Relaxed point defects in BaCu3Al2 (Cmmm)

Each is one defect in a periodic cell, named by the atoms that it adds and removes. Nearby atoms may have rearranged, and its site needn't be the most stable one. Unless it was free, the lattice is the bulk crystal's, which may come from another functional.

One Ba vacancy (Al16Ba7Cu24), relaxed in r2SCAN:
47
Lattice="-5.3762 0 -8.3461 5.3762 0 -8.3461 5.3762 -9.8884 0" pbc="T T T"
Al 4.023 -7.458 -14.639
Al 1.345 -2.432 -14.639
Cu 5.372 -6.759 -12.584
Cu -0.004 -3.131 -12.584
Ba -0.004 -0.001 -12.577
Cu 2.684 -8.145 -12.518
Ba 2.684 -4.945 -12.518
Cu 2.684 -1.745 -12.518
Cu 5.372 -5.093 -10.575
Cu -0.004 -4.797 -10.575
Cu -2.662 -0.001 -10.451
Cu 2.654 -0.001 -10.451
Al 1.345 -7.458 -10.396
Al 4.019 -7.451 -10.416
Al 6.726 -7.451 -10.416
Al -1.357 -2.439 -10.416
Al 1.349 -2.439 -10.416
Al 4.023 -2.432 -10.396
Cu 2.519 -8.367 -8.344
Cu 8.226 -8.367 -8.344
Cu -0.004 -7.991 -8.344
Cu 5.372 -6.757 -8.344
Ba 2.684 -4.945 -8.344
Ba 8.06 -4.945 -8.344
Cu -0.004 -3.133 -8.344
Cu 5.372 -1.899 -8.344
Cu -2.858 -1.523 -8.344
Cu 2.85 -1.523 -8.344
Ba -0.004 -0.001 -8.344
Al 1.345 -7.458 -6.292
Al 4.019 -7.451 -6.273
Al 6.726 -7.451 -6.273
Al -1.357 -2.439 -6.273
Al 1.349 -2.439 -6.273
Al 4.023 -2.432 -6.292
Cu -2.662 -0.001 -6.238
Cu 2.654 -0.001 -6.238
Cu 5.372 -5.093 -6.114
Cu -0.004 -4.797 -6.114
Cu 2.684 -8.145 -4.171
Ba 2.684 -4.945 -4.171
Cu 2.684 -1.745 -4.171
Cu 5.372 -6.759 -4.105
Cu -0.004 -3.131 -4.105
Ba -0.004 -0.001 -4.112
Al 4.023 -7.458 -2.05
Al 1.345 -2.432 -2.05

One Cu vacancy (Al16Ba8Cu23), relaxed in r2SCAN:
47
Lattice="-5.3762 0 -8.3461 5.3762 0 -8.3461 5.3762 -9.8884 0" pbc="T T T"
Al 4.035 -7.417 -14.606
Al 1.342 -2.76 -14.606
Ba 0.206 0 -12.65
Cu 2.688 -8.332 -12.563
Cu 5.452 -6.712 -12.48
Cu 0.075 -3.176 -12.48
Cu 2.688 -2.127 -12.489
Ba 2.688 -5.08 -12.429
Al 1.326 -7.541 -10.491
Al 4.051 -7.541 -10.491
Al -1.326 -2.347 -10.491
Cu -2.688 0 -10.525
Al 6.702 -7.541 -10.374
Cu 0 -4.944 -10.433
Cu 5.376 -4.944 -10.433
Al 1.326 -2.347 -10.374
Al 4.051 -2.347 -10.374
Cu 2.688 0 -10.34
Cu 2.688 -7.762 -8.376
Cu 0.075 -6.712 -8.385
Cu 5.301 -6.712 -8.385
Ba 8.064 -5.08 -8.437
Ba 2.688 -4.808 -8.437
Cu -0.075 -3.176 -8.385
Cu 5.452 -3.176 -8.385
Cu -2.688 -2.127 -8.376
Cu 8.064 -8.332 -8.303
Cu 2.688 -1.557 -8.303
Ba -5.171 0 -8.215
Ba -0.206 0 -8.215
Al 6.717 -7.417 -6.26
Al 1.342 -7.129 -6.26
Al 4.034 -7.129 -6.26
Cu 0 -4.944 -6.26
Cu 5.376 -4.944 -6.26
Al -1.342 -2.76 -6.26
Al 1.341 -2.471 -6.26
Al 4.035 -2.471 -6.26
Cu 2.688 0 -6.26
Ba -0.206 0 -4.304
Cu 2.688 -1.557 -4.216
Cu 2.688 -7.762 -4.143
Cu 5.301 -6.712 -4.134
Ba 2.688 -4.808 -4.083
Cu -0.075 -3.176 -4.134
Al 1.326 -2.347 -2.145
Al 4.051 -7.541 -2.028

One Al vacancy (Al15Ba8Cu24), relaxed in r2SCAN:
47
Lattice="-5.3762 0 -8.3461 5.3762 0 -8.3461 5.3762 -9.8884 0" pbc="T T T"
Al 4.002 -7.198 -14.606
Al 1.344 -2.457 -14.606
Ba 5.414 -9.77 -12.624
Cu 2.702 -8.054 -12.52
Cu 5.177 -6.471 -12.476
Ba 2.579 -4.893 -12.475
Cu -0.06 -3.119 -12.522
Cu 2.694 -1.669 -12.509
Al 6.72 -7.416 -10.494
Cu -0.048 -4.922 -10.461
Cu -2.64 -0.022 -10.461
Al 1.344 -7.416 -10.371
Al 4.032 -7.416 -10.433
Cu 5.328 -4.922 -10.404
Al -1.344 -2.472 -10.439
Al 1.344 -2.472 -10.433
Al 4.032 -2.472 -10.427
Cu 2.736 -0.022 -10.404
Cu 2.888 -8.361 -8.39
Cu -0.2 -6.471 -8.39
Ba 7.956 -4.893 -8.39
Cu -0.006 -3.275 -8.356
Cu -2.683 -1.669 -8.356
Ba 0.109 -0.051 -8.39
Cu 8.079 -8.054 -8.345
Cu 5.362 -6.779 -8.345
Cu 5.316 -3.119 -8.343
Cu 2.748 -1.825 -8.343
Ba 0.038 -9.77 -8.242
Ba 2.65 -5.063 -8.242
Cu 8.094 -9.853 -6.26
Al 4.062 -7.634 -6.26
Al 6.72 -7.416 -6.26
Cu 5.347 -4.979 -6.26
Cu -0.185 -4.85 -6.26
Al -1.344 -2.472 -6.26
Al 1.344 -2.487 -6.26
Al 4.032 -2.472 -6.26
Cu -2.503 -0.094 -6.26
Ba 2.65 -5.063 -4.277
Cu 5.362 -6.779 -4.174
Cu -0.006 -3.275 -4.163
Cu 2.748 -1.825 -4.176
Cu 2.888 -8.361 -4.13
Ba 0.109 -0.051 -4.129
Al 4.032 -7.416 -2.087
Al 1.344 -2.472 -2.087
